Relaxed crystal structures

MnPtRh2O6 (R3), relaxed in r2SCAN+U:
{"group": "R3", "cell": {"a": 5.219, "c": 13.926}, "sites": [["Mn", "3a", 0, 0, 0.358], ["Pt", "3a", 0, 0, 0.1508], ["Rh", "3a", 0, 0, 0.642], ["Rh", "3a", 0, 0, 0.8401], ["O", "9b", 0.3064, -0.0006, 0.2427], ["O", "9b", 0.6969, -0.0157, 0.7463]]}

CuMnPt2O6 (Cmmm), relaxed in r2SCAN+U:
{"group": "Cmmm", "cell": {"a": 7.045, "b": 9.993, "c": 3.149}, "sites": [["Pt", "4f", 0.25, 0.25, 0.5], ["Mn", "2b", 0.5, 0, 0], ["Cu", "2a", 0, 0, 0], ["O", "8p", 0.2016, 0.1276, 0], ["O", "4j", 0, 0.3488, 0.5]]}

MgMnPt2O6 (R3), relaxed in r2SCAN+U:
{"group": "R3", "cell": {"a": 5.252, "c": 13.952}, "sites": [["Mn", "3a", 0, 0, 0.363], ["Mg", "3a", 0, 0, 0.6372], ["Pt", "3a", 0, 0, 0.1573], ["Pt", "3a", 0, 0, 0.8398], ["O", "9b", 0.3112, 0.0045, 0.2436], ["O", "9b", 0.6889, 0.9792, 0.7509]]}

NiMnPt2O6 (Cmmm), relaxed in r2SCAN+U:
{"group": "Cmmm", "cell": {"a": 6.99, "b": 9.87, "c": 3.153}, "sites": [["Pt", "4f", 0.25, 0.25, 0.5], ["Mn", "2b", 0.5, 0, 0], ["Ni", "2a", 0, 0, 0], ["O", "8p", 0.1974, 0.1265, 0], ["O", "4j", 0, 0.3503, 0.5]]}

MnPdPt2O6 (Cccm), relaxed in r2SCAN+U:
{"group": "Cccm", "cell": {"a": 7.576, "b": 9.975, "c": 6.011}, "sites": [["Mn", "4e", 0.25, 0.25, 0], ["Pt", "4f", 0.25, 0.75, 0], ["Pt", "4a", 0, 0, 0.25], ["Pd", "4b", 0, 0.5, 0.25], ["O", "16m", 0.1896, 0.1329, 0.2402], ["O", "8l", -0.012, 0.3567, 0]]}

MnPdPt2O6 (R3), relaxed in r2SCAN+U:
{"group": "R3", "cell": {"a": 5.277, "c": 14.501}, "sites": [["Mn", "3a", 0, 0, 0], ["Pd", "3a", 0, 0, 0.2786], ["Pt", "3a", 0, 0, 0.4784], ["Pt", "3a", 0, 0, 0.7977], ["O", "9b", 0.01, 0.6949, 0.3956], ["O", "9b", 0.0436, 0.3515, 0.5489]]}

MnPdPt2O6 (P1), relaxed in r2SCAN+U:
{"group": "P1", "cell": {"a": 5.386, "b": 6.36, "c": 5.958, "alpha": 48.37, "beta": 54.76, "gamma": 55.04}, "sites": [["Mn", "1a", 0.363, 0.363, 0.363], ["Pd", "1a", 0.7281, 0.6289, 0.6085], ["Pt", "1a", 0.239, 0.1304, 0.1261], ["Pt", "1a", 0.9088, 0.8008, 0.82], ["O", "1a", 0.6735, 0.8906, 0.1771], ["O", "1a", 0.3265, 0.5052, 0.9146], ["O", "1a", 1.0505, 0.1606, 0.513], ["O", "1a", 0.4779, 0.0564, 0.7619], ["O", "1a", 0.8071, 0.4265, 0.0342], ["O", "1a", 0.1143, 0.7511, 0.4324]]}
